Relaxed structures from a DFT study of one Ar atom in amorphous Si4O5N2

They can include metastable forms, forms that only their symmetry keeps from distorting, and reference structures, such as a clean host or a free molecule. Many lattices were held, and may come from another functional. Learned potentials proposed many of the starting structures, and made any amorphous part.

A cell of the film with one added Ar (1 Ar, 20 N, 50 O and 40 Si atoms), relaxed in r2SCAN+rVV10:
111
Lattice="11.6342 0.0814 0.1284 0.0726 10.8882 0.2181 0.1301 0.2292 11.4062" pbc="T T T"
O 5.129 1.813 0.286
N 9.26 4.691 0.321
Si 1.45 6.441 0.343
N 11.384 3.07 0.434
O 7.742 2.411 0.566
O 6.692 4.842 0.552
N 0.672 7.975 0.631
Si 6.642 1.227 0.686
N 9.648 7.384 0.664
Si 9.132 8.885 1.345
O 4.346 5.259 1.352
Si 9.507 5.852 1.529
Ar 2.79 2.798 1.56
N 1.866 5.882 1.935
O 6.958 0.527 2.12
Si 10.879 3.33 2.107
Si 0.215 8.666 2.14
O 10.403 9.509 2.146
O 7.823 8.623 2.245
N 10.89 5.077 2.322
Si 3.486 6.151 2.369
O 4.056 7.727 2.368
O 1.274 9.868 2.479
O 8.275 6.032 2.562
O 9.389 3.002 2.76
O 0.244 2.297 2.864
Si 0.518 5.808 3.021
Si 7.781 7.39 3.299
O 5.426 2.094 3.422
O 3.127 0.399 3.495
N 11.56 7.476 3.461
Si 6.723 1.042 3.657
O 6.294 7.267 3.843
Si 4.69 7.489 3.902
Si 1.824 10.44 3.885
O 3.881 6.032 3.955
Si 4.404 1.1 4.237
O 8.075 1.579 4.386
Si 9.002 2.961 4.356
O 0.851 5.014 4.408
O 8.904 7.736 4.392
Si 0.259 2.006 4.487
N 0.505 0.302 4.714
Si 10.443 7.513 4.806
O 1.825 9.117 4.845
O 4.385 8.72 4.885
N 5.789 10.925 4.865
O 7.938 4.057 4.965
O 1.6 2.712 5.077
N 10.573 3.132 5.195
O 3.917 1.751 5.609
O 10.77 8.891 5.588
Si 11.391 4.674 5.721
O 10.536 6.096 5.669
Si 0.523 9.593 5.726
O 3.683 4.317 5.836
Si 5.253 9.681 5.87
Si 2.903 2.915 5.991
O 5.136 6.622 6.139
O 7.661 6.378 6.186
Si 7.599 4.769 6.395
O 6.482 8.836 6.529
Si 4.601 5.231 6.783
Si 6.485 7.255 6.832
O 0.462 4.315 7.075
O 4.252 10.226 7.077
O 0.909 9.045 7.19
N 6.095 4.441 7.296
O 8.895 4.442 7.286
O 2.51 2.759 7.54
O 3.66 5.807 7.973
O 9.617 2.266 8.335
Si 1.338 3.585 8.288
O 6.511 6.993 8.432
O 11.316 10.994 8.427
Si 3.777 10.102 8.632
Si 9.154 3.764 8.703
Si 0.573 9.588 8.66
Si 10.071 0.878 9
O 5.592 2.418 9.005
Si 6.09 3.965 8.994
O 8.821 10.869 9.126
O 0.659 2.469 9.234
N 2.114 9.961 9.243
N 4.58 8.747 9.283
O 10.444 4.439 9.421
O 2.044 4.543 9.41
Si 3.378 5.473 9.531
N 3.919 0.494 9.629
N 7.721 4.007 9.631
Si 6.088 8.015 9.616
O 11.277 8.666 9.725
O 7.392 8.911 9.792
N 4.93 4.845 10.036
Si 5.271 1.338 10.172
Si 7.933 10.31 10.337
O 10.609 1.088 10.53
N 2.907 6.772 10.642
N 6.677 0.46 10.677
Si 0.318 1.877 10.715
Si 2.65 10.698 10.715
Si 3.972 8.157 10.802
N 0.197 6.05 10.882
Si 10.905 4.698 10.954
N 5.515 7.372 11.109
Si 11.186 7.758 11.088
O 1.518 0.843 11.181
Si 7.954 4.129 11.341
Si 5.436 5.696 11.479
O 3.292 9.436 11.596
O 8.928 10.13 11.584

A cell of the film with one added Ar (1 Ar, 20 N, 50 O and 40 Si atoms), relaxed in r2SCAN+rVV10:
111
Lattice="11.6342 0.0814 0.1284 0.0726 10.8882 0.2181 0.1301 0.2292 11.4062" pbc="T T T"
O 5 1.795 0.304
Si 1.505 6.391 0.349
N 11.502 3.085 0.448
N 9.349 4.604 0.352
O 6.835 5.054 0.464
N 9.657 7.3 0.548
N 0.712 7.912 0.638
Si 6.536 1.291 0.74
O 7.566 2.54 0.701
O 4.445 5.208 1.337
Si 9.13 8.764 1.267
Si 9.574 5.822 1.508
Ar 9.843 0.831 1.858
N 1.962 5.831 1.933
O 6.883 0.545 2.141
Si 10.971 3.41 2.119
Si 0.272 8.6 2.146
O 7.825 8.537 2.18
O 10.393 9.242 2.153
N 11.007 5.149 2.277
O 4.145 7.686 2.337
Si 3.583 6.105 2.354
O 1.237 9.892 2.457
O 8.361 5.994 2.562
O 9.47 3.236 2.834
O 0.363 2.43 2.901
Si 0.626 5.808 3.038
Si 7.848 7.35 3.288
O 3.123 0.478 3.428
O 5.422 2.164 3.441
N 11.714 7.469 3.522
Si 6.722 1.113 3.671
Si 1.827 10.502 3.837
O 3.965 6.012 3.945
O 6.369 7.23 3.861
Si 4.766 7.474 3.879
Si 4.4 1.136 4.217
O 8.096 1.674 4.339
O 8.995 7.719 4.348
Si 9.046 3.053 4.391
O 0.913 5.005 4.427
Si 0.303 2.064 4.511
N 0.515 0.352 4.679
Si 10.53 7.523 4.805
O 4.448 8.725 4.831
O 1.884 9.2 4.824
N 5.793 10.972 4.856
O 7.977 4.124 5.014
O 1.628 2.738 5.158
N 10.616 3.167 5.245
O 3.919 1.736 5.612
O 10.817 8.931 5.553
O 10.615 6.126 5.699
Si 0.566 9.64 5.702
O 3.769 4.317 5.84
Si 11.46 4.699 5.755
Si 5.269 9.705 5.84
Si 2.962 2.934 6.021
O 7.717 6.445 6.216
O 5.18 6.648 6.156
Si 7.657 4.839 6.438
O 6.504 8.884 6.516
Si 4.662 5.249 6.796
Si 6.522 7.307 6.842
O 4.246 10.219 7.04
O 0.543 4.354 7.107
O 0.952 9.07 7.16
N 6.161 4.48 7.322
O 8.953 4.52 7.328
O 2.605 2.793 7.577
O 3.7 5.802 7.979
O 9.692 2.295 8.273
Si 1.416 3.605 8.309
O 6.552 7.047 8.441
O 11.309 10.971 8.399
Si 0.594 9.587 8.637
Si 3.779 10.105 8.598
Si 9.213 3.77 8.707
Si 10.107 0.911 8.974
O 5.595 2.454 9.02
Si 6.149 3.981 9.009
O 0.726 2.473 9.225
N 4.554 8.738 9.248
N 2.121 9.991 9.225
O 8.818 10.965 9.15
O 10.505 4.423 9.429
O 2.124 4.53 9.452
Si 3.446 5.477 9.544
N 3.95 0.488 9.594
Si 6.086 8.074 9.604
N 7.782 3.966 9.65
O 11.335 8.643 9.708
O 7.335 9.044 9.742
N 5.012 4.883 10.04
Si 5.26 1.363 10.173
Si 7.933 10.389 10.354
O 10.666 1.129 10.494
N 6.699 0.552 10.718
Si 0.387 1.897 10.712
N 2.959 6.763 10.653
Si 2.681 10.714 10.694
N 0.273 6.02 10.847
Si 3.976 8.175 10.789
Si 10.984 4.673 10.953
N 5.532 7.442 11.107
Si 11.245 7.712 11.056
O 1.578 0.864 11.19
Si 7.989 4.169 11.356
Si 5.506 5.766 11.462
O 3.299 9.452 11.584
O 8.954 10.077 11.556

A cell of the film (20 N, 50 O and 40 Si atoms), relaxed in r2SCAN+rVV10:
110
Lattice="11.6342 0.0814 0.1284 0.0726 10.8882 0.2181 0.1301 0.2292 11.4062" pbc="T T T"
O 5.053 1.822 0.305
N 9.285 4.688 0.333
Si 1.465 6.443 0.344
N 11.434 3.094 0.432
O 6.73 4.932 0.53
O 7.667 2.474 0.614
N 0.691 7.979 0.633
Si 6.585 1.271 0.714
N 9.662 7.395 0.66
O 4.344 5.204 1.329
Si 9.144 8.896 1.343
Si 9.532 5.862 1.53
N 1.884 5.863 1.929
O 6.929 0.552 2.131
Si 10.938 3.351 2.106
Si 0.234 8.68 2.137
O 10.42 9.517 2.139
O 7.84 8.629 2.249
N 10.913 5.094 2.327
O 4.084 7.692 2.334
Si 3.51 6.115 2.356
O 1.288 9.887 2.47
O 8.308 6.039 2.571
O 9.458 2.975 2.76
O 0.355 2.367 2.857
Si 0.542 5.822 3.023
Si 7.807 7.397 3.302
O 5.433 2.137 3.45
O 3.129 0.462 3.46
N 11.588 7.493 3.46
Si 6.724 1.072 3.67
O 6.317 7.257 3.835
O 3.91 6.019 3.942
Si 4.713 7.48 3.873
Si 1.839 10.482 3.865
Si 4.406 1.127 4.238
Si 9.036 2.975 4.35
O 8.085 1.606 4.382
O 0.878 5.041 4.417
O 8.928 7.755 4.394
Si 0.301 2.045 4.479
N 0.52 0.339 4.693
Si 10.47 7.535 4.804
O 4.407 8.721 4.844
O 1.859 9.167 4.84
N 5.786 10.944 4.859
O 7.979 4.081 4.96
O 1.622 2.745 5.109
N 10.605 3.157 5.186
O 3.915 1.74 5.627
O 10.799 8.922 5.57
Si 11.416 4.698 5.725
O 10.561 6.121 5.673
Si 0.547 9.63 5.715
O 3.733 4.317 5.828
Si 5.254 9.684 5.849
Si 2.934 2.931 6.009
O 5.155 6.638 6.144
O 7.682 6.398 6.188
Si 7.63 4.789 6.392
O 6.491 8.854 6.509
Si 4.63 5.243 6.783
Si 6.504 7.276 6.832
O 0.482 4.342 7.082
O 4.243 10.21 7.056
O 0.924 9.077 7.181
N 6.127 4.459 7.297
O 8.921 4.463 7.29
O 2.547 2.798 7.559
O 3.671 5.807 7.964
O 9.645 2.288 8.339
Si 1.358 3.61 8.293
O 6.535 7.028 8.434
O 11.307 10.999 8.428
Si 3.777 10.108 8.617
Si 9.175 3.782 8.707
Si 0.577 9.602 8.656
Si 10.082 0.9 9.014
O 5.594 2.446 9.017
Si 6.113 3.985 8.994
O 0.678 2.483 9.225
N 2.114 9.981 9.241
O 8.813 10.919 9.155
N 4.572 8.752 9.273
O 10.464 4.457 9.424
O 2.056 4.564 9.422
Si 3.395 5.489 9.527
N 3.93 0.504 9.605
N 7.742 4.018 9.637
Si 6.088 8.042 9.618
O 11.292 8.673 9.722
O 7.368 8.97 9.799
N 4.954 4.872 10.025
Si 5.254 1.366 10.178
Si 7.92 10.358 10.362
O 10.641 1.106 10.539
N 2.919 6.785 10.642
N 6.668 0.512 10.702
Si 0.353 1.9 10.713
Si 2.666 10.72 10.706
Si 3.971 8.176 10.8
N 0.211 6.063 10.883
Si 10.927 4.71 10.956
N 5.513 7.399 11.113
Si 11.204 7.769 11.088
O 1.563 0.883 11.188
Si 7.96 4.165 11.348
Si 5.443 5.72 11.472
O 3.301 9.46 11.592
O 8.924 10.151 11.595

A cell of the film with one added Ar (1 Ar, 20 N, 50 O and 40 Si atoms), relaxed in r2SCAN+rVV10:
111
Lattice="11.4349 -0.0912 0.0639 -0.0918 11.4043 0.1485 0.0654 0.1486 11.1513" pbc="T T T"
O 7.426 5.518 0.288
Si 4.661 2.62 0.379
Si 1.974 7.771 0.415
Si 1.479 10.51 0.416
O 6.224 3.075 0.58
O 0.442 7.322 0.599
Si 7.67 2.353 0.745
N 3.495 3.811 0.91
O 9.161 7.463 0.86
N 2.958 6.52 1.039
N 7.19 0.732 1.096
O 11.008 2.239 1.146
N 2.445 9.298 1.111
O 7.668 9.542 1.216
N 9.735 11.204 1.183
N 4.304 1.187 1.281
O 10.204 5.153 1.269
N 5.598 7.322 1.322
O 0.957 0.03 1.426
Si 10.532 6.756 1.373
Si 5.683 0.29 1.797
Si 11.034 0.751 1.827
Si 8.191 10.945 1.84
Si 6.458 8.713 1.917
O 8.457 3.076 1.969
N 5.27 9.983 1.979
Si 4.174 6.841 2.22
Si 9.256 4.411 2.369
Si 3.622 9.633 2.383
Si 3.273 4.063 2.642
Si 3.381 1.221 2.766
O 8.109 5.458 2.862
O 1.825 1.577 3.044
O 1.697 4.377 3.009
O 10.84 7.107 2.953
O 3.737 8.155 3.112
N 4.308 5.384 3.151
O 7.292 8.12 3.216
O 3.212 10.978 3.242
O 5.755 0.771 3.389
O 10.836 0.882 3.431
O 3.864 2.716 3.364
O 10.359 4.04 3.498
O 7.982 11.049 3.516
Si 7.749 6.7 3.831
Si 0.427 4.244 4.032
Si 0.726 1.428 4.204
Si 7.041 0.505 4.365
Si 10.771 6.873 4.536
Si 5.194 5.252 4.623
O 7.731 1.959 4.739
O 6.437 6.296 4.715
O 0.592 2.879 4.907
O 5.858 3.797 4.908
N 9.098 6.691 4.904
N 0.331 5.611 5.056
O 1.164 0.343 5.285
O -0.021 8.178 5.336
Si 7.128 3.152 5.672
O 4.181 5.606 5.835
N 6.259 11.311 6.012
O 8.147 4.363 6.066
Si 8.693 5.858 6.324
Si 0.425 5.583 6.753
Si 0.417 8.376 6.899
O 1.419 9.627 6.938
Si 0.811 11.127 6.88
O 6.652 2.413 7.045
Si 5.812 1.021 7.174
O 10.217 5.756 7.162
O 8.284 10.013 7.286
Si 6.691 10.201 7.305
O 10.658 10.995 7.25
Ar 9.824 2.363 7.42
Si 4.438 5.62 7.433
O 4.296 1.536 7.532
N 1.099 6.939 7.532
N 8.206 6.94 7.508
O 0.939 4.322 7.582
O 6.089 8.712 7.564
O 5.939 6.003 7.814
O 1.601 0.556 7.873
N 10.465 8.476 7.935
O 4.047 4.147 7.953
Si 9.683 9.98 8.049
O 3.621 6.838 8.089
Si 6.75 7.353 8.246
Si 9.704 6.99 8.35
O 6.161 11.295 8.433
Si 3.823 2.688 8.601
Si 2.21 6.856 8.853
N 2.197 2.648 9.196
Si 1.268 4.064 9.182
Si 1.439 1.134 9.361
O 9.398 10.401 9.608
N 2.16 5.391 9.816
N 9.799 6.341 9.81
O 4.715 2.516 9.932
N 7.035 7.501 9.937
O 2.215 8.065 9.93
N 11.231 1.058 10.014
O 11.292 3.724 10.002
O 2.366 0.195 10.323
O 4.861 5.72 10.517
O 8.909 2.529 10.715
Si 10.554 2.492 10.736
Si 8.528 6.775 10.735
Si 10.409 10.975 10.729
O 0.232 10.026 10.802
Si 3.349 5.377 11.1
Si 6.143 6.551 11.083

A cell of the film with one added Ar (1 Ar, 20 N, 50 O and 40 Si atoms), relaxed in r2SCAN+rVV10:
111
Lattice="11.4349 -0.0912 0.0639 -0.0918 11.4043 0.1485 0.0654 0.1486 11.1513" pbc="T T T"
O 7.426 5.519 0.286
Si 4.649 2.613 0.391
Si 1.956 7.762 0.429
Si 1.446 10.503 0.445
O 6.21 3.077 0.59
O 0.427 7.311 0.61
Si 7.655 2.349 0.737
N 3.488 3.808 0.917
O 9.144 7.467 0.867
N 2.952 6.515 1.042
N 7.166 0.727 1.08
O 10.997 2.231 1.121
N 2.409 9.289 1.144
O 7.639 9.538 1.205
N 9.71 11.211 1.162
N 4.287 1.181 1.294
O 10.181 5.151 1.261
N 5.593 7.318 1.33
Si 10.512 6.753 1.374
O 0.824 11.413 1.607
Si 5.669 0.289 1.81
Si 11.002 0.753 1.824
Si 8.17 10.943 1.818
Si 6.446 8.709 1.933
O 8.449 3.068 1.961
N 5.257 9.98 2.024
Si 4.168 6.835 2.227
Si 9.24 4.406 2.364
Si 3.603 9.628 2.408
Si 3.267 4.061 2.65
Si 3.358 1.221 2.773
O 8.095 5.449 2.872
O 1.802 1.585 3.035
O 1.69 4.38 3.009
O 10.823 7.103 2.952
O 3.723 8.143 3.124
N 4.308 5.377 3.161
O 7.295 8.117 3.222
O 3.193 10.981 3.26
O 5.765 0.797 3.388
O 10.811 0.898 3.429
O 3.848 2.712 3.379
O 10.352 4.04 3.486
O 7.981 11.051 3.494
Si 7.747 6.697 3.841
Si 0.417 4.247 4.027
Si 0.706 1.436 4.2
Si 7.057 0.517 4.348
Si 10.766 6.872 4.534
Si 5.202 5.245 4.631
O 7.765 1.961 4.726
O 6.435 6.301 4.727
O 0.572 2.885 4.907
O 5.9 3.804 4.912
N 9.097 6.686 4.91
N 0.327 5.612 5.05
O 1.162 0.367 5.29
O -0.018 8.178 5.325
Si 7.176 3.154 5.667
O 4.183 5.583 5.846
N 6.277 11.32 5.99
O 8.218 4.336 6.088
Si 8.717 5.852 6.336
Si 0.436 5.583 6.745
Si 0.433 8.377 6.883
O 1.425 9.634 6.904
Si 0.831 11.141 6.885
O 6.704 2.423 7.041
Si 5.866 1.034 7.166
O 10.237 5.769 7.171
O 8.34 10.011 7.211
Si 6.75 10.216 7.266
O 10.682 11.055 7.288
Si 4.446 5.615 7.444
O 4.347 1.528 7.544
N 1.118 6.94 7.517
N 8.224 6.939 7.514
O 6.138 8.733 7.542
O 0.939 4.314 7.568
O 5.948 6.02 7.8
O 1.66 0.513 7.896
N 10.49 8.493 7.928
O 4.072 4.14 7.972
Si 9.706 9.998 8.034
O 3.628 6.83 8.11
Si 6.766 7.363 8.239
Si 9.723 7.01 8.353
O 6.291 11.331 8.406
Si 3.837 2.675 8.605
Si 2.206 6.846 8.857
N 2.198 2.637 9.179
Si 1.266 4.052 9.169
Si 1.436 1.126 9.364
O 9.38 10.391 9.593
N 2.156 5.377 9.815
N 9.812 6.37 9.818
O 4.706 2.493 9.948
N 7.034 7.496 9.934
O 2.171 8.047 9.939
N 11.21 1.055 9.978
O 11.279 3.714 9.973
Ar 4.632 9.735 10.037
O 2.334 0.214 10.376
O 4.857 5.717 10.523
O 8.891 2.529 10.703
Si 10.537 2.486 10.71
Si 8.526 6.782 10.733
Si 10.39 10.975 10.712
O 0.211 10.027 10.805
Si 3.343 5.371 11.102
Si 6.14 6.551 11.085

A cell of the film with one added Ar (1 Ar, 20 N, 50 O and 40 Si atoms), relaxed in r2SCAN+rVV10:
111
Lattice="11.4349 -0.0912 0.0639 -0.0918 11.4043 0.1485 0.0654 0.1486 11.1513" pbc="T T T"
O 7.421 5.52 0.278
Si 4.643 2.617 0.38
Si 1.95 7.766 0.419
Si 1.44 10.505 0.42
O 6.203 3.081 0.581
O 0.421 7.316 0.601
Si 7.649 2.352 0.727
N 3.482 3.811 0.908
O 9.138 7.469 0.858
N 2.947 6.52 1.032
N 7.16 0.729 1.068
O 10.99 2.238 1.104
N 2.403 9.295 1.129
N 9.703 11.214 1.147
O 7.634 9.54 1.196
N 4.28 1.184 1.28
O 10.176 5.154 1.253
N 5.588 7.32 1.322
O 0.914 0.019 1.429
Si 10.507 6.756 1.365
Si 5.663 0.291 1.798
Si 10.998 0.758 1.803
Si 8.165 10.946 1.807
Si 6.44 8.712 1.925
O 8.444 3.07 1.95
N 5.251 9.983 2.015
Si 4.162 6.838 2.217
Si 9.235 4.408 2.354
Si 3.596 9.632 2.396
Si 3.261 4.064 2.641
Si 3.352 1.224 2.76
O 8.09 5.451 2.864
O 10.818 7.105 2.944
O 1.795 1.588 3.017
O 1.685 4.382 3.002
O 3.715 8.148 3.112
N 4.302 5.38 3.152
O 7.29 8.12 3.214
O 3.186 10.984 3.248
O 5.758 0.801 3.375
O 10.803 0.899 3.407
O 3.842 2.714 3.369
O 10.347 4.041 3.477
O 7.974 11.053 3.484
Si 7.742 6.699 3.832
Si 0.411 4.247 4.018
Si 0.697 1.434 4.18
Si 7.048 0.518 4.337
Si 10.762 6.873 4.526
Si 5.196 5.247 4.622
O 7.757 1.96 4.718
O 6.43 6.303 4.718
O 0.566 2.88 4.893
O 5.893 3.805 4.902
N 9.092 6.686 4.901
N 0.322 5.612 5.042
O 1.147 0.351 5.259
O -0.021 8.179 5.318
Si 7.168 3.154 5.658
O 4.177 5.587 5.836
N 6.265 11.32 5.978
O 8.211 4.335 6.078
Si 8.711 5.851 6.326
Si 0.43 5.587 6.737
Si 0.425 8.381 6.877
O 1.412 9.642 6.908
Si 0.812 11.145 6.862
O 6.693 2.421 7.031
Si 5.852 1.034 7.153
O 10.23 5.769 7.162
O 8.321 10.009 7.202
Si 6.733 10.214 7.255
O 10.661 11.052 7.26
Si 4.438 5.618 7.434
O 4.334 1.533 7.532
N 1.11 6.944 7.51
N 8.216 6.938 7.505
O 6.125 8.728 7.532
O 0.938 4.32 7.56
O 5.94 6.018 7.794
O 1.629 0.549 7.86
N 10.478 8.494 7.916
O 4.061 4.143 7.962
Si 9.691 9.998 8.018
O 3.621 6.834 8.099
Si 6.758 7.362 8.23
Si 9.715 7.01 8.343
O 6.268 11.327 8.394
Si 3.828 2.679 8.596
Si 2.199 6.851 8.848
N 2.193 2.643 9.177
Si 1.26 4.058 9.162
Si 1.423 1.133 9.342
O 9.371 10.397 9.576
N 2.15 5.383 9.807
N 9.807 6.371 9.808
O 4.702 2.498 9.937
N 7.031 7.495 9.924
O 2.165 8.052 9.929
N 11.2 1.06 9.963
O 11.271 3.72 9.959
Ar 4.656 9.704 10.051
O 2.326 0.204 10.336
O 4.851 5.72 10.514
O 8.882 2.534 10.689
Si 10.528 2.491 10.695
Si 8.52 6.782 10.724
Si 10.381 10.979 10.695
O 0.2 10.028 10.787
Si 3.338 5.375 11.094
Si 6.136 6.552 11.078

A cell of the film with one added Ar (1 Ar, 20 N, 50 O and 40 Si atoms), relaxed in r2SCAN+rVV10:
111
Lattice="11.4349 -0.0912 0.0639 -0.0918 11.4043 0.1485 0.0654 0.1486 11.1513" pbc="T T T"
O 7.475 5.497 0.287
Si 4.694 2.614 0.379
Si 2.011 7.77 0.405
Si 1.501 10.514 0.377
O 6.254 3.074 0.587
O 0.479 7.327 0.6
Si 7.702 2.353 0.741
N 3.526 3.805 0.907
O 9.193 7.459 0.862
N 2.996 6.514 1.022
N 7.225 0.731 1.1
O 11.041 2.261 1.093
N 2.471 9.309 1.081
O 7.711 9.54 1.224
N 9.765 11.219 1.169
N 4.339 1.18 1.278
O 10.245 5.159 1.268
N 5.646 7.307 1.315
O 1 0.071 1.372
Si 10.569 6.762 1.375
Si 5.719 0.283 1.797
Si 11.07 0.779 1.784
Si 8.23 10.947 1.843
Si 6.498 8.705 1.913
O 8.502 3.074 1.957
N 5.306 9.974 1.965
Si 4.216 6.826 2.2
Si 3.652 9.63 2.349
Si 9.295 4.411 2.362
Si 3.313 4.056 2.64
Si 3.412 1.213 2.76
O 8.145 5.453 2.861
O 1.859 1.57 3.05
O 1.738 4.372 3.014
O 10.873 7.121 2.955
N 4.355 5.374 3.148
O 3.754 8.145 3.058
O 7.322 8.11 3.22
O 3.238 10.969 3.218
O 5.79 0.752 3.393
O 10.856 0.919 3.382
O 3.903 2.707 3.36
O 10.4 4.043 3.491
O 8.02 11.041 3.518
Si 7.788 6.692 3.836
Si 0.465 4.246 4.032
Si 0.736 1.431 4.185
Si 7.078 0.493 4.37
Si 10.808 6.879 4.537
Si 5.241 5.237 4.625
O 7.776 1.942 4.742
O 6.482 6.284 4.726
O 0.615 2.876 4.905
O 5.924 3.792 4.927
N 9.137 6.675 4.907
N 0.376 5.62 5.049
O 1.112 0.309 5.25
O 0.008 8.186 5.344
Si 7.192 3.133 5.688
O 4.219 5.587 5.832
Ar 3.89 9.07 5.767
N 6.298 11.31 6.021
O 8.245 4.313 6.092
Si 8.745 5.832 6.327
Si 0.471 5.596 6.745
Si 0.422 8.391 6.913
Si 0.771 11.172 6.878
O 1.367 9.676 7.001
O 6.714 2.397 7.061
Si 5.853 1.018 7.183
O 10.267 5.762 7.164
O 8.304 10.002 7.275
Si 6.715 10.193 7.316
O 10.627 11.069 7.296
Si 4.472 5.606 7.432
O 4.336 1.538 7.532
N 8.239 6.911 7.508
N 1.131 6.959 7.53
O 0.992 4.328 7.559
O 6.137 8.702 7.603
O 1.605 0.651 7.804
O 5.971 5.99 7.815
N 10.468 8.49 7.938
O 4.08 4.139 7.958
O 3.653 6.823 8.086
Si 9.686 9.994 8.061
Si 6.791 7.333 8.254
Si 9.733 6.99 8.351
O 6.183 11.286 8.443
Si 3.855 2.681 8.607
Si 2.242 6.856 8.848
N 2.23 2.655 9.21
Si 1.298 4.067 9.164
Si 1.449 1.148 9.323
O 9.389 10.393 9.622
N 2.186 5.391 9.811
N 9.846 6.344 9.811
O 4.751 2.506 9.934
O 11.297 3.726 9.939
N 7.079 7.479 9.941
O 2.248 8.067 9.921
N 11.236 1.06 9.97
O 2.374 0.171 10.25
O 4.901 5.701 10.516
O 8.921 2.533 10.693
Si 10.566 2.499 10.688
Si 8.571 6.763 10.738
Si 10.422 10.98 10.715
O 0.241 10.028 10.79
Si 3.382 5.367 11.09
Si 6.188 6.527 11.083

A cell of the film with one added Ar (1 Ar, 20 N, 50 O and 40 Si atoms), relaxed in r2SCAN+rVV10:
111
Lattice="11.4349 -0.0912 0.0639 -0.0918 11.4043 0.1485 0.0654 0.1486 11.1513" pbc="T T T"
O 7.404 5.517 0.312
Si 4.628 2.625 0.405
Si 1.42 10.52 0.403
Si 1.946 7.775 0.452
O 6.186 3.096 0.619
O 0.414 7.319 0.622
Si 7.63 2.362 0.735
N 3.472 3.815 0.947
O 9.146 7.427 0.938
N 7.131 0.739 1.067
O 10.988 2.31 1.051
N 2.935 6.524 1.076
N 2.39 9.319 1.134
N 9.673 11.297 1.14
O 10.177 5.097 1.248
O 7.662 9.545 1.247
N 4.26 1.181 1.285
O 0.922 0.113 1.369
Si 10.526 6.692 1.394
N 5.581 7.32 1.351
Si 5.643 0.285 1.788
Si 10.996 0.842 1.755
Si 8.148 10.981 1.825
Si 6.45 8.708 1.946
O 8.447 3.036 1.97
N 5.248 9.975 1.988
Si 4.158 6.84 2.252
Si 9.255 4.366 2.378
Si 3.592 9.634 2.395
Si 3.266 4.06 2.679
Si 3.389 1.215 2.802
O 8.115 5.417 2.889
O 10.891 6.92 2.984
O 1.833 1.562 3.072
O 1.691 4.358 3.052
O 3.708 8.159 3.128
N 4.301 5.383 3.19
O 7.29 8.09 3.235
O 10.799 1.029 3.35
O 3.195 10.968 3.267
O 5.686 0.783 3.385
O 3.868 2.716 3.393
O 10.365 4.003 3.503
O 7.898 11.096 3.496
Ar 10.297 9.628 3.635
Si 7.755 6.667 3.851
Si 0.421 4.203 4.07
Si 0.689 1.421 4.181
Si 6.969 0.52 4.37
Si 10.783 6.785 4.575
Si 5.184 5.251 4.668
O 6.448 6.272 4.747
O 7.677 1.956 4.76
O 0.587 2.84 4.947
N 9.101 6.651 4.934
O 5.837 3.801 5.003
N 0.323 5.543 5.111
O 1.022 0.256 5.216
O 0.021 8.064 5.391
Si 7.118 3.135 5.735
O 4.167 5.634 5.868
N 6.203 11.302 6.018
O 8.182 4.306 6.136
Si 8.693 5.823 6.362
Si 0.421 5.569 6.798
Si 0.399 8.359 6.945
Si 0.725 11.141 6.86
O 1.35 9.649 6.976
O 6.661 2.373 7.101
Si 5.785 1.001 7.205
O 10.212 5.744 7.212
O 8.237 9.986 7.265
Si 6.643 10.172 7.299
O 10.58 11.038 7.279
Si 4.415 5.615 7.468
N 8.185 6.911 7.536
O 4.277 1.531 7.565
O 0.971 4.304 7.587
N 1.076 6.931 7.596
O 6.058 8.678 7.568
O 1.54 0.647 7.782
O 5.919 5.978 7.858
N 10.424 8.484 7.937
O 4.015 4.138 7.969
Si 9.626 9.981 8.05
O 3.603 6.829 8.136
Si 6.73 7.334 8.273
Si 9.682 6.994 8.378
O 6.122 11.253 8.443
Si 3.799 2.683 8.631
Si 2.193 6.846 8.902
N 2.175 2.637 9.237
Si 1.254 4.056 9.193
Si 1.383 1.133 9.309
O 9.328 10.394 9.608
N 11.166 1.068 9.947
O 11.223 3.74 9.909
N 2.134 5.38 9.859
N 9.789 6.385 9.854
O 4.698 2.527 9.958
N 7.013 7.502 9.965
O 2.196 8.064 9.969
O 2.287 0.136 10.238
O 4.833 5.721 10.55
Si 10.489 2.516 10.656
O 8.842 2.559 10.678
Si 10.345 10.999 10.708
Si 8.51 6.784 10.78
O 0.147 10.033 10.834
Si 3.323 5.376 11.14
Si 6.12 6.549 11.11
